Relaxed crystal structures

CeO2 (Fm-3m), relaxed in r2SCAN:
{"group": "Fm-3m", "cell": {"a": 5.438}, "sites": [["Ce", "4a", 0, 0, 0], ["O", "8c", 0.25, 0.25, 0.25]]}
